Relaxed crystal structures

HfRh3B (Pm-3m), relaxed in r2SCAN:
{"group": "Pm-3m", "cell": {"a": 4.096}, "sites": [["Hf", "1a", 0, 0, 0], ["Rh", "3c", 0, 0.5, 0.5], ["B", "1b", 0.5, 0.5, 0.5]]}

CeRh3B (Pm-3m), relaxed in r2SCAN:
{"group": "Pm-3m", "cell": {"a": 4.208}, "sites": [["Ce", "1a", 0, 0, 0], ["Rh", "3c", 0, 0.5, 0.5], ["B", "1b", 0.5, 0.5, 0.5]]}

HfRh3C (Pm-3m), relaxed in r2SCAN:
{"group": "Pm-3m", "cell": {"a": 4.091}, "sites": [["Hf", "1a", 0, 0, 0], ["Rh", "3c", 0, 0.5, 0.5], ["C", "1b", 0.5, 0.5, 0.5]]}

HfRh3 (Pm-3m), no spin, relaxed in r2SCAN:
{"group": "Pm-3m", "cell": {"a": 3.916}, "sites": [["Hf", "1a", 0, 0, 0], ["Rh", "3c", 0, 0.5, 0.5]]}
